Relaxed point defects in ErPt (P63/mmc)

Each is one defect in a periodic cell, named by the atoms that it adds and removes. Nearby atoms may have rearranged, and its site needn't be the most stable one. Unless it was free, the lattice is the bulk crystal's, which may come from another functional.

One Er vacancy (Er23Pt24), relaxed in PBEsol:
47
Lattice="8.5831 0 -5.5574 -4.2916 7.4332 -5.5574 4.2916 7.4332 5.5574" pbc="T T T"
Pt 4.292 7.388 -8.384
Er 2.182 8.696 -7.026
Er 6.398 8.691 -7.026
Er 4.326 4.975 -6.947
Pt 2.14 3.726 -5.563
Pt 0.012 7.446 -5.568
Pt 8.566 7.438 -5.568
Pt 4.28 7.458 -5.571
Pt 2.173 11.147 -5.571
Pt 6.421 11.127 -5.571
Pt 6.398 3.74 -5.509
Pt 8.582 14.821 -5.509
Er 4.25 2.474 -4.164
Er -2.122 6.161 -4.164
Er 2.137 6.199 -4.168
Er 6.42 6.232 -4.172
Er 0.041 9.907 -4.172
Er 4.292 9.911 -4.173
Er 8.583 9.901 -4.168
Er 6.413 13.594 -4.172
Pt 4.279 0.013 -2.768
Pt -2.13 3.694 -2.765
Pt 2.118 3.714 -2.765
Pt 6.397 3.739 -2.827
Pt -0.005 7.416 -2.768
Pt 4.281 7.434 -2.773
Pt 8.6 7.438 -2.768
Pt 6.442 11.14 -2.773
Pt 2.152 11.159 -2.773
Er 8.586 4.912 -1.469
Er 4.292 4.916 -1.389
Er 2.141 8.669 -1.389
Er 6.442 8.669 -1.389
Er -0.034 12.408 -1.389
Er 4.292 12.394 -1.389
Er 2.11 1.263 -1.31
Er -0.003 4.912 -1.31
Er 10.768 8.691 -1.31
Pt 2.186 3.739 0.048
Pt 4.302 7.434 -0.006
Pt 8.588 7.416 -0.011
Pt 2.141 11.14 -0.006
Er 2.163 6.232 1.393
Er 6.446 6.199 1.389
Er 4.292 9.911 1.395
Pt 2.185 3.74 2.731
Pt 4.303 7.458 2.793

One Pt vacancy (Er24Pt23), relaxed in PBEsol:
47
Lattice="8.5831 0 -5.5574 -4.2916 7.4332 -5.5574 4.2916 7.4332 5.5574" pbc="T T T"
Pt 4.292 7.433 -8.303
Er 4.305 4.949 -6.921
Er 2.133 8.664 -6.921
Er 6.437 8.687 -6.921
Pt 2.146 3.717 -5.557
Pt 6.468 3.672 -5.551
Pt -0.054 7.429 -5.551
Pt 6.461 11.199 -5.551
Pt 4.292 7.433 -5.518
Er 4.307 2.466 -4.172
Er 2.121 6.19 -4.159
Er 6.454 6.175 -4.159
Er -0.018 9.903 -4.172
Er 4.3 9.935 -4.159
Er 8.585 9.93 -4.172
Er 8.59 2.431 -4.12
Er -2.19 6.211 -4.12
Er 6.474 13.657 -4.12
Pt 4.292 0 -2.779
Pt -2.146 3.717 -2.779
Pt 2.14 3.692 -2.786
Pt 6.456 3.699 -2.772
Pt -0.024 7.426 -2.772
Pt 4.292 7.433 -2.779
Pt 8.607 7.441 -2.786
Pt 2.127 11.167 -2.786
Pt 6.443 11.175 -2.772
Er 2.109 1.209 -1.437
Er -0.002 4.936 -1.386
Er 4.283 4.932 -1.399
Er 8.601 4.964 -1.386
Er 2.129 8.691 -1.399
Er 6.462 8.677 -1.399
Er 10.773 8.655 -1.437
Er -0.007 12.435 -1.437
Er 4.276 12.4 -1.386
Pt 2.122 3.667 -0.006
Pt 6.437 3.717 0
Pt 0 7.433 0
Pt 4.292 7.433 -0.04
Pt 8.637 7.438 -0.006
Pt 2.115 11.195 -0.006
Er 2.146 6.18 1.364
Er 6.45 6.202 1.364
Er 4.278 9.918 1.364
Pt 4.292 7.433 2.745
Pt 2.146 3.717 2.779
